Relaxed point defects in CaPbN2 (R-3m)

Each is one defect in a periodic cell, named by the atoms that it adds and removes. Nearby atoms may have rearranged, and its site needn't be the most stable one. Unless it was free, the lattice is the bulk crystal's, which may come from another functional.

N in place of one Pb atom (Ca16N33Pb15, charge -2, atomic moments summing to 0.7 μB), loosely relaxed in r2SCAN+rVV10:
64
Lattice="6.8686 -3.9656 -5.5632 0 7.9312 -5.5632 6.8686 3.9656 5.5632" pbc="T T T"
N 8.554 4.956 -9.665
N 6.862 1.992 -9.64
N 5.145 4.968 -9.633
Pb 8.587 3 -8.351
Pb 5.135 2.961 -8.316
Pb 6.896 5.925 -8.347
N 5.201 1.024 -7.016
N 3.476 3.997 -7.008
N 6.861 3.967 -7.033
Ca 7.011 1.964 -5.585
Ca 12 4.941 -5.566
Ca 5.174 5.113 -5.59
Ca 8.585 -1.003 -5.541
Ca 3.486 2.035 -5.523
Ca 8.535 4.921 -5.466
Ca 3.411 7.945 -5.52
N 8.736 2.879 -4.154
N 6.849 6.077 -4.164
N 6.835 0.007 -4.101
N 10.324 -0.035 -4.074
N 3.478 0.062 -4.053
N 12.05 2.981 -4.057
N 5.445 3.195 -4.15
N 3.403 5.991 -4.119
N 10.303 5.961 -4.08
N 5.145 8.949 -4.069
N 8.607 8.962 -4.086
N 6.343 3.702 -3.562
Pb 10.312 -1.973 -2.774
Pb 11.998 0.99 -2.8
Pb 8.517 1.072 -2.799
Pb 10.182 3.964 -2.771
Pb 13.694 3.952 -2.792
Pb 5.18 6.848 -2.78
Pb 8.526 6.827 -2.761
Pb 10.259 9.865 -2.786
Pb 3.366 4.029 -2.689
Pb 5.156 0.848 -2.626
N 5.121 -1.014 -1.472
N 8.574 -1.018 -1.505
N 6.808 1.833 -1.474
N 3.418 1.927 -1.451
N 10.286 1.979 -1.464
N 1.702 4.935 -1.484
N 6.865 7.938 -1.482
N 3.394 7.964 -1.496
N 5.029 5.032 -1.442
N 8.759 5.056 -1.387
Ca 5.183 3.012 -0.115
Ca 8.508 3.02 -0.141
Ca 6.874 5.877 -0.122
Ca 6.899 0.027 0.033
Ca 10.276 -0.002 -0.008
Ca 13.71 -0.009 -0.014
Ca 11.995 2.995 -0.018
Ca 3.481 5.962 0.02
Ca 8.574 8.901 -0.002
N 6.876 3.955 1.46
N 8.524 6.914 1.467
Pb 6.856 1.969 2.759
Pb 8.569 4.964 2.763
N 5.148 2.98 4.091
N 8.571 2.973 4.064
N 6.854 5.938 4.087

N in place of one Pb atom (Ca16N33Pb15, charge -4, atomic moments summing to 0.7 μB), loosely relaxed in r2SCAN+rVV10:
64
Lattice="6.8686 -3.9656 -5.5632 0 7.9312 -5.5632 6.8686 3.9656 5.5632" pbc="T T T"
N 6.85 1.994 -9.639
N 5.14 4.96 -9.624
N 8.545 4.954 -9.645
Pb 5.139 2.964 -8.291
Pb 10.307 5.958 -8.328
N 5.204 1.024 -6.993
N 3.477 4.006 -6.986
N 6.865 3.974 -7.034
Ca 5.13 -0.965 -5.551
Ca 7.041 1.92 -5.623
Ca 11.994 4.941 -5.557
Ca 5.161 5.142 -5.603
Ca 10.276 7.926 -5.559
Ca 13.703 7.921 -5.56
Ca 8.514 4.916 -5.451
Ca 3.486 2.036 -5.447
N 5.513 3.176 -4.254
N 8.767 2.867 -4.171
N 6.853 6.129 -4.18
N 6.919 -0.04 -4.132
N 10.324 -0.027 -4.06
N 10.302 5.963 -4.074
N 3.403 6.064 -4.148
N 8.604 8.922 -4.062
N 5.142 8.961 -4.059
N 12 3.006 -4.041
N 6.424 3.687 -3.706
Pb 6.902 -1.976 -2.789
Pb 11.986 0.997 -2.794
Pb 8.51 1.087 -2.786
Pb 10.194 3.957 -2.764
Pb 5.184 6.831 -2.782
Pb 8.524 6.844 -2.762
Pb 1.746 6.955 -2.797
Pb 6.847 9.899 -2.793
Pb 10.249 9.898 -2.792
Pb 5.145 0.956 -2.668
Pb 3.464 3.96 -2.748
N 5.134 -0.974 -1.499
N 8.583 -1.019 -1.479
N 1.737 4.929 -1.522
N 3.395 7.973 -1.476
N 6.86 7.95 -1.472
N 6.874 1.876 -1.419
N 10.295 1.971 -1.446
N 5.072 5.049 -1.407
N 8.794 5.075 -1.381
N 3.335 1.896 -1.345
Ca 5.173 3.005 -0.111
Ca 8.523 3.029 -0.108
Ca 6.876 5.858 -0.138
Ca 3.405 0.027 0.034
Ca 6.894 0.049 0.019
Ca 1.73 2.955 0.007
Ca 3.486 5.947 -0.011
Ca 8.573 8.893 0.026
N 10.201 3.915 1.443
N 8.369 6.861 1.415
N 6.834 3.939 1.484
Pb 8.556 4.969 2.771
Pb 6.841 7.902 2.753
N 5.135 2.975 4.116
N 8.542 2.956 4.084
N 6.823 5.926 4.102

Ca in place of one N atom (Ca17N31Pb16, charge +1, atomic moments summing to 1.4 μB), relaxed in r2SCAN+rVV10:
64
Lattice="6.8686 -3.9656 -5.5632 0 7.9312 -5.5632 6.8686 3.9656 5.5632" pbc="T T T"
Ca 6.871 3.97 -11.113
N 6.875 1.944 -9.688
N 5.118 4.983 -9.693
N 8.627 4.981 -9.691
Pb 5.203 3.004 -8.283
Pb 8.539 3.006 -8.28
Pb 6.871 5.896 -8.289
Ca 3.474 2.003 -5.607
Ca 10.272 2.001 -5.608
Ca 6.867 3.96 -5.608
Ca 6.872 7.893 -5.609
Ca 6.879 1.399 -5.546
Ca 9.084 5.244 -5.546
Ca 4.655 5.254 -5.543
N 5.247 3.031 -4.254
N 8.493 3.028 -4.261
N 6.869 5.833 -4.263
N 3.43 0.02 -4.123
N 10.318 0.019 -4.119
N 1.736 2.958 -4.121
N 12.013 2.959 -4.118
N 5.176 8.922 -4.123
N 8.574 8.921 -4.124
N 6.874 -0.161 -3.987
N 3.298 6.031 -3.984
N 10.443 6.026 -3.987
Pb 5.125 0.967 -2.791
Pb 8.617 0.966 -2.791
Pb 3.4 3.956 -2.789
Pb 10.343 3.955 -2.788
Pb 5.144 6.978 -2.791
Pb 8.598 6.979 -2.791
Pb 6.871 3.968 -2.716
N 6.87 1.975 -1.552
N 10.271 2.001 -1.551
N 5.148 4.963 -1.553
N 8.594 4.965 -1.557
N 6.87 7.891 -1.559
N 5.026 -0.906 -1.453
N 8.714 -0.907 -1.454
N 3.469 2.001 -1.549
N 12.014 4.81 -1.451
N 3.579 7.998 -1.453
N 10.167 7.998 -1.454
N 1.731 4.803 -1.449
Ca 3.372 0.094 -0.012
Ca 10.371 0.088 -0.011
Ca 1.77 2.871 -0.015
Ca 11.974 2.873 -0.018
Ca 5.161 2.978 -0.03
Ca 8.583 2.978 -0.031
Ca 6.872 5.944 -0.029
Ca 5.264 8.938 -0.006
Ca 8.477 8.936 -0.01
N 6.875 3.967 1.412
Pb 3.465 1.998 2.734
Pb 6.873 2.001 2.731
Pb 10.28 2.001 2.732
Pb 5.17 4.948 2.732
Pb 8.575 4.949 2.731
Pb 6.875 7.904 2.735
N 5.175 2.985 4.03
N 8.565 2.985 4.031
N 6.87 5.926 4.03

Ca in place of one N atom (Ca17N31Pb16, charge +3), relaxed in r2SCAN+rVV10:
64
Lattice="6.8686 -3.9656 -5.5632 0 7.9312 -5.5632 6.8686 3.9656 5.5632" pbc="T T T"
N 6.863 1.979 -9.646
N 5.178 4.954 -9.631
N 8.58 4.97 -9.645
Pb 5.16 2.964 -8.338
Pb 8.548 2.995 -8.298
Ca 6.882 1.447 -5.571
Ca 3.465 1.997 -5.591
Ca 6.872 7.9 -5.591
Ca 6.855 4.001 -5.514
Ca 4.635 5.24 -5.513
Ca 9.092 5.221 -5.544
N 5.233 3.045 -4.224
N 8.5 3.042 -4.239
N 6.866 5.855 -4.212
N 3.455 0.008 -4.106
N 10.299 0.015 -4.105
N 1.739 2.97 -4.112
N 12.006 2.971 -4.107
N 5.163 8.913 -4.118
N 8.594 8.91 -4.115
N 6.871 -0.123 -4.037
N 3.279 6.041 -3.995
N 10.436 6.026 -4.02
Pb 6.881 -1.953 -2.819
Pb 5.134 0.989 -2.803
Pb 8.611 0.989 -2.805
Pb 3.411 3.955 -2.79
Pb 10.323 3.952 -2.798
Pb 5.149 6.97 -2.791
Pb 8.589 6.964 -2.798
Pb 6.868 3.97 -2.666
N 6.877 7.899 -1.551
N 5.127 -0.996 -1.494
N 8.619 -0.986 -1.496
N 3.468 1.984 -1.538
N 6.872 1.96 -1.548
N 10.275 1.992 -1.538
N 1.723 4.871 -1.48
N 12.022 4.897 -1.488
N 5.139 4.965 -1.537
N 8.603 4.964 -1.544
N 3.513 7.964 -1.489
N 10.264 7.954 -1.497
Ca 3.386 0.086 -0.02
Ca 10.356 0.082 -0.03
Ca 1.773 2.889 -0.041
Ca 11.975 2.891 -0.04
Ca 5.16 2.977 -0.013
Ca 8.589 2.975 -0.013
Ca 6.872 5.943 -0.014
Ca 3.414 5.96 -0.034
Ca 5.259 8.927 -0.022
Ca 8.482 8.929 -0.012
N 6.879 3.963 1.434
Pb 3.469 1.997 2.727
Pb 6.876 1.993 2.732
Pb 10.283 1.993 2.733
Pb 5.169 4.948 2.734
Pb 8.581 4.948 2.734
Pb 6.874 7.893 2.73
N 5.155 2.977 4.037
N 8.592 2.971 4.041
N 6.868 5.938 4.038
Ca 6.876 3.959 5.531

Ca in place of one N atom (Ca17N31Pb16, charge +5), loosely relaxed in r2SCAN+rVV10:
64
Lattice="6.8686 -3.9656 -5.5632 0 7.9312 -5.5632 6.8686 3.9656 5.5632" pbc="T T T"
N 6.873 2.047 -9.551
N 5.207 4.925 -9.558
N 8.544 4.929 -9.563
Ca 3.459 1.993 -5.579
Ca 10.284 1.993 -5.581
Ca 6.875 3.978 -5.566
Ca 6.872 7.911 -5.581
Ca 6.871 1.441 -5.527
Ca 4.673 5.229 -5.527
Ca 9.072 5.232 -5.526
N 5.254 3.043 -4.251
N 8.492 3.041 -4.25
N 6.872 5.829 -4.241
N 6.873 -0.134 -4.058
N 3.461 0.006 -4.092
N 10.287 0.007 -4.091
N 1.738 2.99 -4.094
N 12.009 2.99 -4.093
N 3.32 6.017 -4.055
N 10.425 6.016 -4.054
N 5.152 8.902 -4.099
N 8.598 8.902 -4.098
Pb 6.873 -1.889 -2.831
Pb 5.131 1.006 -2.803
Pb 8.611 1.007 -2.804
Pb 3.44 3.938 -2.805
Pb 10.304 3.939 -2.804
Pb 1.805 6.894 -2.827
Pb 11.939 6.892 -2.824
Pb 5.178 6.954 -2.806
Pb 8.564 6.954 -2.805
Pb 6.869 3.967 -2.681
N 6.869 1.961 -1.558
N 5.133 4.97 -1.555
N 8.605 4.969 -1.556
N 5.149 -0.997 -1.511
N 8.59 -0.999 -1.512
N 3.46 1.996 -1.531
N 10.279 1.996 -1.533
N 1.711 4.952 -1.509
N 12.028 4.954 -1.509
N 3.438 7.938 -1.515
N 6.87 7.903 -1.538
N 10.301 7.937 -1.516
Ca 3.399 0.082 -0.031
Ca 10.346 0.082 -0.031
Ca 1.771 2.9 -0.032
Ca 11.972 2.899 -0.032
Ca 5.162 2.981 -0.005
Ca 8.583 2.98 -0.006
Ca 6.872 5.939 -0.005
Ca 5.246 8.917 -0.028
Ca 8.496 8.916 -0.028
N 6.875 3.966 1.457
Pb 3.474 2 2.745
Pb 6.871 1.997 2.741
Pb 10.271 2.001 2.746
Pb 5.168 4.951 2.744
Pb 8.577 4.952 2.744
Pb 6.872 7.893 2.751
N 5.148 2.971 4.058
N 8.591 2.97 4.057
N 6.869 5.956 4.059
Ca 6.873 3.967 5.518

Ca in place of one N atom (Ca17N31Pb16, charge -1), relaxed in r2SCAN+rVV10:
64
Lattice="6.8686 -3.9656 -5.5632 0 7.9312 -5.5632 6.8686 3.9656 5.5632" pbc="T T T"
Ca 6.872 3.972 -11.066
Pb 5.235 3.023 -8.236
Pb 8.505 3.023 -8.236
Pb 6.869 5.855 -8.229
Ca 6.871 3.949 -5.656
Ca 6.873 1.385 -5.564
Ca 3.476 2.006 -5.62
Ca 4.649 5.252 -5.573
Ca 9.092 5.251 -5.576
Ca 6.873 7.884 -5.621
N 5.251 3.028 -4.278
N 8.495 3.027 -4.28
N 6.873 5.832 -4.285
N 3.416 0.024 -4.134
N 10.332 0.024 -4.131
N 1.731 2.945 -4.133
N 12.017 2.944 -4.13
N 5.186 8.931 -4.134
N 8.562 8.933 -4.132
N 6.873 -0.163 -3.97
N 3.305 6.028 -3.972
N 10.44 6.028 -3.976
Pb 5.12 0.952 -2.782
Pb 8.621 0.953 -2.784
Pb 3.382 3.959 -2.783
Pb 6.872 3.969 -2.752
Pb 10.361 3.962 -2.784
Pb 5.132 6.993 -2.782
Pb 8.611 6.991 -2.783
N 3.473 2.006 -1.56
N 6.869 1.988 -1.556
N 10.267 2.008 -1.565
N 5.156 4.957 -1.56
N 8.584 4.959 -1.561
N 6.871 7.883 -1.569
N 4.97 -0.855 -1.429
N 8.77 -0.853 -1.434
N 1.743 4.735 -1.425
N 11.998 4.741 -1.426
N 3.648 8.025 -1.423
N 10.098 8.024 -1.423
Ca 3.399 5.971 -0.058
Ca 3.359 0.094 0.01
Ca 10.382 0.093 0.01
Ca 1.765 2.857 0.004
Ca 11.977 2.857 0
Ca 5.158 2.977 -0.041
Ca 8.585 2.977 -0.044
Ca 6.872 5.943 -0.041
Ca 5.278 8.944 0.002
Ca 8.463 8.945 -0.003
N 1.78 1.028 1.407
N 11.966 1.03 1.4
N 6.875 3.967 1.39
N 6.876 9.848 1.405
Pb 3.458 1.994 2.742
Pb 6.87 2.007 2.73
Pb 10.291 1.995 2.737
Pb 5.174 4.946 2.732
Pb 8.572 4.949 2.731
Pb 6.874 7.914 2.737
N 5.19 2.997 4.026
N 8.551 2.996 4.022
N 6.871 5.911 4.026

Ca in place of one N atom (Ca17N31Pb16, charge +2, atomic moments summing to 0.7 μB), relaxed in r2SCAN+rVV10:
64
Lattice="6.8686 -3.9656 -5.5632 0 7.9312 -5.5632 6.8686 3.9656 5.5632" pbc="T T T"
N 6.838 1.972 -9.667
N 5.128 4.932 -9.667
N 8.619 4.97 -9.666
Pb 8.538 3.008 -8.268
Pb 6.875 5.882 -8.255
Ca 3.48 2.007 -5.59
Ca 6.823 3.93 -5.572
Ca 9.036 5.229 -5.598
Ca 6.919 1.385 -5.512
Ca 4.668 5.297 -5.52
N 8.485 3.019 -4.252
N 6.858 5.828 -4.255
N 5.235 3.024 -4.217
N 3.443 0.013 -4.125
N 10.317 0.026 -4.115
N 1.734 2.973 -4.123
N 12.012 2.976 -4.104
N 5.179 8.919 -4.116
N 8.587 8.913 -4.109
N 6.862 -0.189 -3.978
N 3.275 6.028 -3.983
N 10.395 5.995 -4.046
Pb 5.129 0.967 -2.784
Pb 8.613 0.965 -2.786
Pb 10.318 3.947 -2.811
Pb 3.404 3.956 -2.785
Pb 11.991 6.921 -2.85
Pb 5.144 6.975 -2.789
Pb 8.579 6.963 -2.811
Pb 6.867 3.964 -2.691
N 8.608 4.972 -1.561
N 6.895 7.893 -1.551
N 5.022 -0.898 -1.456
N 8.709 -0.899 -1.461
N 3.461 2.001 -1.547
N 6.877 1.974 -1.54
N 10.288 2.027 -1.544
N 1.732 4.814 -1.458
N 5.149 4.97 -1.543
N 12.047 4.95 -1.495
N 3.56 7.981 -1.471
N 10.307 7.951 -1.504
Ca 0.016 0.012 -0.007
Ca 6.87 -0.028 -0.043
Ca 3.372 0.102 -0.006
Ca 10.358 0.092 -0.044
Ca 1.773 2.867 -0.004
Ca 11.983 2.882 -0.009
Ca 5.165 2.981 -0.022
Ca 8.589 2.981 -0.021
Ca 6.876 5.946 -0.02
Ca 3.409 5.963 -0.042
Ca 5.251 8.925 -0.039
Ca 8.488 8.938 -0.004
N 6.884 3.973 1.426
Pb 3.47 2.004 2.726
Pb 6.878 2 2.733
Pb 10.287 2.005 2.735
Pb 5.173 4.953 2.733
Pb 8.583 4.954 2.733
Pb 6.881 7.906 2.738
N 5.178 2.985 4.029
N 8.576 2.969 4.036
N 6.863 5.944 4.039

Ca in place of one N atom (Ca17N31Pb16, charge +4, atomic moments summing to 0.6 μB), loosely relaxed in r2SCAN+rVV10:
64
Lattice="6.8686 -3.9656 -5.5632 0 7.9312 -5.5632 6.8686 3.9656 5.5632" pbc="T T T"
N 6.871 2.014 -9.599
N 5.187 4.944 -9.602
N 8.562 4.947 -9.604
Ca 3.461 1.995 -5.588
Ca 10.285 1.994 -5.589
Ca 6.871 7.904 -5.587
Ca 6.875 1.439 -5.55
Ca 6.87 3.986 -5.53
Ca 4.658 5.233 -5.527
Ca 9.083 5.228 -5.532
N 5.245 3.04 -4.234
N 8.5 3.039 -4.238
N 6.871 5.842 -4.221
N 3.457 0.009 -4.102
N 10.293 0.011 -4.1
N 1.739 2.982 -4.102
N 12.009 2.982 -4.1
N 5.155 8.907 -4.106
N 8.595 8.906 -4.107
N 6.874 -0.134 -4.045
N 3.303 6.027 -4.03
N 10.437 6.024 -4.034
Pb 6.873 -1.927 -2.818
Pb 5.134 0.994 -2.805
Pb 8.609 0.997 -2.806
Pb 3.428 3.946 -2.8
Pb 10.313 3.947 -2.801
Pb 1.75 6.923 -2.791
Pb 11.987 6.919 -2.793
Pb 5.166 6.959 -2.802
Pb 8.577 6.959 -2.802
Pb 6.871 3.968 -2.666
N 6.87 1.959 -1.551
N 5.134 -0.993 -1.503
N 8.606 -0.992 -1.503
N 3.464 1.994 -1.536
N 10.276 1.995 -1.537
N 1.719 4.918 -1.498
N 12.025 4.922 -1.499
N 5.135 4.967 -1.545
N 8.604 4.968 -1.547
N 3.468 7.948 -1.507
N 6.87 7.901 -1.543
N 10.276 7.948 -1.507
Ca 3.392 0.085 -0.028
Ca 10.351 0.083 -0.03
Ca 1.773 2.894 -0.035
Ca 11.972 2.894 -0.036
Ca 5.162 2.978 -0.007
Ca 8.585 2.978 -0.009
Ca 6.872 5.941 -0.007
Ca 5.252 8.923 -0.023
Ca 8.488 8.923 -0.022
N 6.876 3.965 1.448
Pb 3.469 2.001 2.735
Pb 6.873 1.993 2.735
Pb 10.276 2.001 2.737
Pb 8.582 4.95 2.737
Pb 5.166 4.95 2.737
Pb 6.873 7.892 2.74
N 5.151 2.972 4.046
N 8.588 2.972 4.047
N 6.87 5.947 4.047
Ca 6.871 3.967 5.524

Ca in place of one Pb atom (Ca17N32Pb15, charge -1, atomic moments summing to 0.7 μB), relaxed in r2SCAN+rVV10:
64
Lattice="6.8686 -3.9656 -5.5632 0 7.9312 -5.5632 6.8686 3.9656 5.5632" pbc="T T T"
N 6.871 1.987 -9.658
N 5.156 4.953 -9.651
N 8.586 4.953 -9.649
N 6.866 3.966 -7.06
Ca 5.156 4.941 -5.556
Ca 8.58 4.944 -5.557
Ca 6.867 1.995 -5.547
N 3.435 -0.014 -4.068
N 6.871 -0.01 -4.084
N 10.307 -0.014 -4.069
N 5.1 2.942 -4.13
N 8.639 2.944 -4.129
N 1.707 2.976 -4.069
N 12.035 2.974 -4.069
N 3.431 5.952 -4.095
N 6.87 6.002 -4.14
N 10.31 5.953 -4.096
N 5.148 8.927 -4.076
N 8.592 8.929 -4.075
Pb 6.867 -1.981 -2.785
Pb 1.721 0.997 -2.785
Pb 5.171 1.031 -2.788
Pb 8.567 1.031 -2.788
Pb 12.017 0.995 -2.785
Pb 0.001 3.966 -2.784
Pb 3.479 3.966 -2.786
Ca 6.868 3.964 -2.787
Pb 10.256 3.966 -2.784
Pb 1.72 6.928 -2.785
Pb 5.168 6.897 -2.783
Pb 8.568 6.896 -2.783
Pb 12.017 6.929 -2.786
N 5.144 -1 -1.494
N 8.588 -0.999 -1.496
N 3.427 1.977 -1.477
N 10.306 1.977 -1.478
N 1.702 4.954 -1.498
N 12.03 4.953 -1.5
N 3.428 7.942 -1.502
N 6.866 7.938 -1.489
N 10.303 7.942 -1.503
N 6.867 1.928 -1.431
N 5.1 4.985 -1.441
N 8.635 4.986 -1.44
Ca 3.439 -0.001 -0.005
Ca 6.868 -0.001 -0.005
Ca 10.297 0 -0.004
Ca 1.719 2.981 -0.006
Ca 5.155 2.985 -0.014
Ca 8.581 2.986 -0.015
Ca 12.018 2.981 -0.006
Ca 3.435 5.947 -0.005
Ca 6.87 5.934 -0.023
Ca 10.302 5.947 -0.005
Ca 5.149 8.911 -0.002
Ca 8.588 8.912 -0.003
N 6.871 3.963 1.488
Pb 3.435 1.982 2.779
Pb 6.868 1.979 2.778
Pb 10.304 1.982 2.779
N 5.151 2.974 4.08
N 8.582 2.974 4.079
N 6.866 5.943 4.084
Ca 6.869 3.965 5.558

Pb in place of one N atom (Ca16N31Pb17, charge +1, atomic moments summing to 1.4 μB), loosely relaxed in r2SCAN+rVV10:
64
Lattice="6.8686 -3.9656 -5.5632 0 7.9312 -5.5632 6.8686 3.9656 5.5632" pbc="T T T"
Pb 6.883 4.019 -6.821
Ca 3.464 1.995 -5.604
Ca 6.872 7.899 -5.606
Ca 6.868 1.668 -5.424
Ca 4.879 5.125 -5.357
Ca 8.873 5.133 -5.344
N 5.134 -2.95 -4.155
N 3.448 0.013 -4.098
N 6.876 -0.034 -4.094
N 10.3 0.013 -4.099
N 1.741 2.954 -4.096
N 5.169 2.985 -4.119
N 8.582 2.987 -4.116
N 12.005 2.953 -4.099
N 3.381 5.986 -4.071
N 6.875 5.959 -4.089
N 10.377 5.99 -4.066
N 5.162 8.91 -4.088
N 8.586 8.91 -4.089
Pb 6.872 -1.791 -2.958
Pb 1.818 6.828 -2.947
Pb 11.932 6.83 -2.925
Pb 3.44 -1.98 -2.79
Pb 5.096 1.012 -2.754
Pb 8.647 1.012 -2.754
Pb 6.871 3.971 -2.833
Pb 3.418 3.904 -2.745
Pb 10.328 3.904 -2.741
Pb 5.184 6.984 -2.741
Pb 8.559 6.986 -2.738
N 5.096 -0.939 -1.495
N 8.645 -0.936 -1.495
N 3.439 1.986 -1.483
N 6.869 1.98 -1.542
N 10.3 1.984 -1.482
N 1.722 4.879 -1.5
N 12.012 4.873 -1.493
N 5.14 4.958 -1.534
N 8.596 4.957 -1.533
N 6.868 7.926 -1.482
N 3.469 7.965 -1.484
N 10.266 7.964 -1.482
Ca 3.414 0.054 -0.037
Ca 10.332 0.055 -0.034
Ca 1.75 2.932 -0.048
Ca 11.993 2.93 -0.048
Ca 5.163 2.977 -0.008
Ca 8.58 2.977 -0.008
Ca 6.87 5.928 -0.017
Ca 3.406 5.962 -0.043
Ca 5.206 8.908 -0.041
Ca 8.538 8.903 -0.047
N 1.748 1.013 1.406
N 6.873 3.958 1.435
N 6.879 9.836 1.37
Pb 6.872 1.996 2.747
Pb 5.165 4.937 2.74
Pb 8.577 4.935 2.741
Pb 6.868 7.904 2.747
Pb 3.433 1.985 2.773
N 5.162 2.979 4.038
N 8.576 2.979 4.039
N 6.87 5.924 4.032
Ca 6.871 3.95 5.53

Pb in place of one N atom (Ca16N31Pb17, charge +3, atomic moments summing to 1.4 μB), loosely relaxed in r2SCAN+rVV10:
64
Lattice="6.8686 -3.9656 -5.5632 0 7.9312 -5.5632 6.8686 3.9656 5.5632" pbc="T T T"
N 6.874 1.955 -9.636
N 5.196 4.986 -9.611
N 8.554 4.986 -9.613
Pb 5.164 2.959 -8.287
Pb 8.577 2.963 -8.29
Pb 6.872 4.071 -5.748
Ca 6.87 1.4 -5.594
Ca 3.47 1.996 -5.593
Ca 10.272 1.998 -5.595
Ca 6.87 7.889 -5.581
Ca 4.53 5.254 -5.537
Ca 9.213 5.264 -5.535
N 5.286 3.077 -4.275
N 8.465 3.08 -4.274
N 6.878 5.857 -4.191
N 3.452 0.009 -4.103
N 10.296 0.011 -4.101
N 1.745 2.954 -4.108
N 12.004 2.953 -4.109
N 5.158 8.92 -4.122
N 8.592 8.921 -4.125
N 6.875 -0.104 -4.04
N 3.277 6.051 -3.971
N 10.471 6.05 -3.973
Pb 6.874 -1.897 -2.848
Pb 5.136 0.972 -2.797
Pb 8.606 0.972 -2.797
Pb 3.394 3.966 -2.772
Pb 10.346 3.964 -2.775
Pb 5.143 6.97 -2.781
Pb 8.598 6.972 -2.783
Pb 6.87 3.968 -2.722
N 3.483 1.983 -1.552
N 6.867 1.951 -1.572
N 10.255 1.984 -1.552
N 5.133 4.953 -1.552
N 8.606 4.955 -1.554
N 6.869 7.9 -1.55
N 5.131 -0.987 -1.508
N 8.607 -0.984 -1.507
N 1.736 4.812 -1.463
N 12.002 4.814 -1.464
N 3.574 7.981 -1.476
N 10.168 7.976 -1.477
Ca 3.378 0.094 -0.001
Ca 10.369 0.096 -0.002
Ca 1.776 2.879 -0.037
Ca 11.968 2.88 -0.04
Ca 5.167 2.981 -0.029
Ca 8.575 2.982 -0.031
Ca 6.872 5.928 -0.03
Ca 5.281 8.92 -0.002
Ca 8.461 8.918 -0.006
Ca 6.872 11.878 -0.005
N 6.874 3.955 1.436
Pb 3.475 1.993 2.737
Pb 6.874 1.992 2.736
Pb 10.268 1.993 2.737
Pb 5.168 4.941 2.736
Pb 8.577 4.94 2.736
Pb 6.871 7.874 2.74
N 6.87 5.918 4.043
N 5.149 2.982 4.051
N 8.591 2.982 4.052

Pb in place of one N atom (Ca16N31Pb17, charge +5), loosely relaxed in r2SCAN+rVV10:
64
Lattice="6.8686 -3.9656 -5.5632 0 7.9312 -5.5632 6.8686 3.9656 5.5632" pbc="T T T"
N 6.872 2.052 -9.532
N 5.209 4.927 -9.546
N 8.54 4.93 -9.547
Ca 6.87 1.317 -5.602
Ca 3.465 1.997 -5.577
Ca 10.279 1.999 -5.575
Pb 6.87 3.955 -5.581
Ca 4.594 5.284 -5.588
Ca 9.152 5.288 -5.588
Ca 6.872 7.901 -5.578
N 5.28 3.045 -4.224
N 8.465 3.048 -4.224
N 6.873 5.794 -4.229
N 3.457 0.008 -4.103
N 10.292 0.009 -4.102
N 1.741 2.984 -4.108
N 12.009 2.986 -4.108
N 5.153 8.903 -4.107
N 8.597 8.902 -4.108
N 6.874 -0.144 -4.024
N 3.309 6.018 -4.028
N 10.439 6.018 -4.029
Pb 6.871 -1.904 -2.801
Pb 5.142 0.978 -2.795
Pb 8.602 0.982 -2.799
Pb 3.414 3.963 -2.793
Pb 10.325 3.961 -2.796
Pb 1.789 6.905 -2.8
Pb 11.954 6.904 -2.797
Pb 5.148 6.962 -2.794
Pb 8.595 6.961 -2.795
Pb 6.869 3.968 -2.638
N 6.869 1.949 -1.551
N 3.47 2.005 -1.554
N 10.268 2.006 -1.555
N 5.122 4.977 -1.552
N 8.616 4.976 -1.554
N 6.871 7.894 -1.561
N 5.131 -0.964 -1.515
N 8.607 -0.963 -1.518
N 1.733 4.925 -1.515
N 12.006 4.925 -1.517
N 3.47 7.937 -1.52
N 10.271 7.937 -1.519
Ca 3.391 0.097 -0.029
Ca 10.353 0.094 -0.032
Ca 1.783 2.886 -0.028
Ca 11.96 2.884 -0.028
Ca 5.168 2.982 -0.016
Ca 8.578 2.981 -0.016
Ca 6.873 5.938 -0.014
Ca 5.265 8.921 -0.026
Ca 8.478 8.92 -0.024
N 6.875 3.967 1.455
Pb 3.482 2.01 2.728
Pb 6.873 1.995 2.737
Pb 10.262 2.009 2.73
Pb 5.165 4.954 2.737
Pb 8.58 4.952 2.738
Pb 6.872 7.88 2.726
N 5.15 2.973 4.057
N 8.591 2.972 4.059
N 6.87 5.96 4.06
Ca 6.872 3.971 5.53

Pb in place of one N atom (Ca16N31Pb17, charge -1), relaxed in r2SCAN+rVV10:
64
Lattice="6.8686 -3.9656 -5.5632 0 7.9312 -5.5632 6.8686 3.9656 5.5632" pbc="T T T"
Pb 3.455 5.939 -8.354
Pb 6.865 3.99 -6.793
Ca 3.469 2 -5.6
Ca 10.279 1.998 -5.598
Ca 6.872 7.885 -5.602
Ca 6.877 1.669 -5.371
Ca 4.86 5.108 -5.352
Ca 8.878 5.106 -5.356
N 6.874 -0.068 -4.059
N 3.432 0.024 -4.09
N 10.318 0.023 -4.089
N 1.74 2.957 -4.087
N 5.145 2.968 -4.062
N 8.603 2.969 -4.064
N 12.01 2.956 -4.086
N 6.874 5.959 -4.065
N 5.182 8.919 -4.087
N 8.567 8.92 -4.086
N 3.374 5.997 -4.04
N 10.369 5.993 -4.048
Pb 6.874 -1.888 -2.95
Pb 1.793 6.898 -2.927
Pb 11.952 6.892 -2.935
Pb 0.004 3.98 -2.792
Pb 6.87 3.967 -2.815
Pb 3.422 9.906 -2.79
Pb 5.094 0.988 -2.723
Pb 8.647 0.987 -2.723
Pb 3.401 3.919 -2.716
Pb 10.339 3.917 -2.719
Pb 5.181 6.995 -2.719
Pb 8.561 6.994 -2.718
N 5.07 -0.93 -1.459
N 8.67 -0.928 -1.461
N 3.448 1.992 -1.479
N 6.87 1.979 -1.513
N 10.292 1.991 -1.481
N 1.73 4.855 -1.454
N 12.009 4.855 -1.459
N 5.15 4.958 -1.506
N 8.589 4.957 -1.507
N 6.869 7.925 -1.463
N 3.535 7.973 -1.453
N 10.203 7.974 -1.452
Ca 3.417 0.061 -0.029
Ca 10.327 0.061 -0.027
Ca 1.762 2.924 -0.028
Ca 11.982 2.925 -0.03
Ca 5.168 2.979 0.006
Ca 8.579 2.978 0.005
Ca 6.873 5.938 0.005
Ca 5.211 8.912 -0.03
Ca 8.529 8.913 -0.03
N 1.802 1.035 1.34
N 11.947 1.036 1.337
N 6.873 9.826 1.342
N 6.876 3.966 1.438
Pb 6.872 2.001 2.756
Pb 5.171 4.947 2.754
Pb 8.575 4.947 2.753
N 5.167 2.984 4.037
N 8.571 2.985 4.037
N 6.87 5.93 4.037
Ca 6.871 3.967 5.548
